Relaxed surfaces of LaYO3 (Cm)

Miller indices refer to the conventional cell with roughly a = 14.2 Å, b = 3.6 Å, c = 8.9 Å, beta = 100.2°. A slab's termination, or an adsorbate's site, needn't be the most stable one. Unless it was free, the lattice is the bulk crystal's, which may come from another functional.

A (20-1) slab (6 La, 18 O and 6 Y atoms), relaxed in r2SCAN with the first 12 atoms held:
30
Lattice="3.6132 0 0 1.8066 10.3738 0 0 0 26.7024" pbc="T T F"
O 3.613 5.659 11.287
La 1.807 4.241 11.587
La 3.613 8.028 11.664
Y 3.613 0.982 11.841
O 1.807 9.291 12.56
O 1.807 1.942 12.729
O 1.807 4.568 13.973
O 3.613 7.555 14.013
Y 3.613 5.54 14.92
La 1.807 8.86 14.895
O 3.613 0.947 15.022
Y 1.807 2.296 14.997
O 3.613 1.034 7.946
O 3.613 8.178 7.985
Y 1.807 9.265 8.626
La 1.807 2.176 8.753
O 1.807 4.823 8.826
Y 3.613 6.154 8.992
O 1.807 7.531 10.062
O 1.807 0.047 10.281
O 3.613 2.76 10.48
O 3.613 3.642 16.122
O 1.807 6.435 16.389
O 3.613 9.313 16.561
La 3.613 0.352 17.688
O 1.807 1.808 17.776
La 1.807 4.27 17.859
Y 3.613 7.527 17.998
O 3.613 5.408 18.68
O 1.807 8.572 18.693

A (010) slab (18 La, 54 O and 18 Y atoms), relaxed in r2SCAN:
90
Lattice="8.9559 0 0 2.837 14.2554 0 0 0 24.673" pbc="T T F"
O 4.164 3.768 7.521
O 1.064 2.527 7.703
O 10.866 11.712 7.699
La 2.06 4.61 7.751
La 9.768 9.671 7.838
O 7.826 10.862 7.804
O 7.184 6.738 7.877
La 6.345 8.906 7.852
O 6.737 1.519 8.028
O 4.507 7.511 7.993
Y 1.737 0.462 8.095
O 5.209 12.682 8.137
Y 9.956 13.68 8.108
Y 5.376 5.468 8.156
O 10.342 7.094 8.249
La 4.912 2.205 9.374
La 8.295 2.671 9.436
O 11.775 14.201 9.383
La 3.549 11.573 9.456
Y 6.887 12.045 9.478
O 9.602 4.649 9.577
Y 8.562 6.613 9.562
Y 3.086 7.538 9.647
O 2.218 9.577 9.616
O 5.481 10.077 9.578
O 2.987 0.864 9.68
O 6.391 4.308 9.686
O 3.622 5.378 9.704
O 8.216 8.809 9.655
O 8.605 13.507 9.668
O 6.784 1.68 11.313
O 5.104 12.51 11.329
O 0.809 2.424 11.379
O 4.138 3.171 11.42
O 7.752 11.241 11.431
O 10.989 11.812 11.36
Y 1.724 0.395 11.492
La 2.107 4.432 11.47
O 7.222 6.599 11.464
O 4.48 7.519 11.489
La 6.363 9 11.524
La 9.667 9.806 11.495
Y 9.95 13.753 11.507
Y 5.391 5.205 11.581
O 10.36 7.085 11.605
La 4.944 1.872 13.149
Y 6.81 12.332 13.092
O 11.778 14.212 13.068
O 3.061 0.391 13.184
La 8.248 2.679 13.178
O 6.334 4.113 13.242
Y 8.532 6.626 13.166
Y 3.143 7.523 13.181
La 3.526 11.56 13.203
O 8.64 13.727 13.209
O 9.57 4.684 13.313
O 3.686 5.382 13.344
O 2.228 9.551 13.294
O 5.557 10.299 13.253
O 8.202 8.807 13.36
Y 1.667 0.41 15.026
O 6.798 1.681 15.018
O 7.186 6.38 15.005
O 4.406 7.991 14.993
O 7.81 11.435 14.987
O 5.041 12.505 14.969
O 0.8 2.45 15.057
O 4.063 2.949 15.095
O 11.021 11.777 15.096
Y 9.98 13.741 15.111
La 2.131 4.445 15.217
Y 5.469 4.917 15.195
La 9.713 9.799 15.237
O 10.357 7.074 15.289
La 6.331 9.333 15.299
O 11.76 14.222 16.424
O 3.791 5.554 16.536
Y 6.794 12.596 16.517
Y 8.537 6.552 16.565
Y 3.155 7.589 16.578
O 8.156 8.647 16.645
O 3.088 0.384 16.68
La 4.927 1.778 16.821
La 8.35 2.543 16.835
O 8.602 13.866 16.796
O 6.408 3.734 16.869
La 3.478 11.738 16.922
O 9.447 4.585 16.974
O 2.482 9.654 16.97
O 5.582 10.896 17.152

A (401) slab (12 La, 36 O and 12 Y atoms), relaxed in r2SCAN with the first 24 atoms held:
60
Lattice="3.6132 0 0 -1.8066 20.6025 0 0 0 27.7173" pbc="T T F"
O 0 6.914 11.734
O 1.807 3.115 11.792
La 1.807 8.659 12.062
Y 0 1.893 12.257
La 0 15.312 12.323
O 1.807 0.019 12.454
Y 1.807 5.305 12.481
Y 1.807 18.875 12.638
La 0 11.924 12.751
O 0 17.596 13.089
O 1.807 13.629 13.168
O 1.807 10.554 13.529
O 0 4.727 13.701
O 1.807 7.27 14.017
O 0 1.621 14.426
O 1.807 19.114 14.832
O 0 15.314 14.89
La 1.807 0.256 15.161
La 0 6.909 15.422
Y 1.807 14.093 15.355
O 0 12.218 15.553
Y 0 17.504 15.58
Y 1.807 10.473 15.737
La 0 3.521 15.85
O 0 18.367 8.318
O 0 4.547 8.442
O 0 15.072 8.619
O 1.807 11.465 8.818
La 1.807 16.961 8.829
Y 0 10.267 9.186
La 1.807 3.43 9.27
O 1.807 8.368 9.351
Y 1.807 13.703 9.486
Y 0 6.579 9.56
La 0 20.198 9.706
O 0 1.436 9.897
O 1.807 5.494 10.261
O 1.807 18.936 10.451
O 0 13.151 10.746
O 1.807 15.709 10.904
O 0 10.032 11.282
O 0 9.208 16.21
O 1.807 5.188 16.284
O 1.807 2.159 16.687
O 1.807 16.907 16.785
O 0 19.471 17.056
O 1.807 13.778 17.503
O 0 6.765 17.742
O 1.807 10.705 18.105
La 0 12.528 18.277
Y 1.807 5.724 18.437
Y 0 8.8 18.539
La 1.807 19.094 18.503
O 0 3.935 18.685
Y 1.807 2.134 18.808
La 1.807 15.745 18.984
O 0 0.908 19.144
O 0 17.573 19.281
O 1.807 7.9 19.358
O 0 14.376 19.595

A (31-3) slab (15 La, 45 O and 15 Y atoms), relaxed in r2SCAN with the first 30 atoms held:
75
Lattice="9.0659 0 0 1.1845 11.6442 0 0 0 27.8066" pbc="T T F"
O 4.244 10.577 12.19
La 8.568 4.763 12.562
O 7.446 6.881 12.597
Y 8.921 8.525 12.624
Y 8.093 0.576 12.748
O 7.613 10.366 12.717
O 1.581 3.369 12.843
O 1.54 6.676 12.912
O 1.455 10.02 12.905
La 2.789 1.065 13.054
O 4.544 2.935 13.162
O 4.639 6.46 13.176
La 3.49 8.544 13.214
Y 3.27 4.76 13.302
O 7.604 2.668 13.432
O 0.899 0.834 14.375
La 6.408 6.665 14.746
O 5.286 8.782 14.782
Y 6.761 10.427 14.809
O 4.269 0.623 14.902
Y 5.933 2.478 14.933
O 8.487 5.27 15.027
O 7.176 0.277 15.089
O 8.446 8.577 15.097
La 0.629 2.967 15.239
O 2.384 4.836 15.347
O 2.479 8.362 15.361
La 1.33 10.445 15.399
Y 1.11 6.661 15.487
O 5.444 4.57 15.617
O 9.63 6.649 8.557
O 9.174 2.695 8.7
La 8.757 8.952 8.712
La 8.355 4.808 8.753
O 7.74 11.054 8.839
O 1.449 10.579 8.884
Y 8.236 0.76 9.295
O 6.881 8.565 10.083
La 1.923 2.866 10.384
O 6.768 4.656 10.513
O 0.618 4.803 10.532
Y 1.94 6.602 10.481
O 3.865 1.548 10.674
O 3.586 8.072 10.708
O 9.886 8.539 10.67
La 6.379 10.895 10.732
Y 2.412 10.146 10.764
O 3.539 4.761 10.862
O 6.793 1.165 10.997
La 5.65 6.786 11.003
O 0.616 0.745 11.087
Y 5.463 2.934 11.246
O 7.809 2.804 16.544
O 2.161 2.462 16.944
Y 3.705 4.189 17.023
O 3.144 10.617 16.985
Y 3.522 0.591 17.125
La 4.116 8.377 17.127
O 6.468 10.46 17.112
O 5.1 2.178 17.161
O 3.053 6.364 17.223
O 6.362 7.157 17.192
Y 7.932 8.692 17.329
La 7.606 4.975 17.522
O 9.228 6.892 17.486
O 9.381 10.326 17.617
La 7.071 0.851 17.686
Y 1.833 6.257 18.917
Y 1.436 2.638 19.023
O 9.202 4.524 18.951
O 8.798 1.134 19.132
O 2.914 4.321 19.082
O 2.674 8.366 19.146
La 2.172 10.716 19.129
O 2.609 0.714 19.153
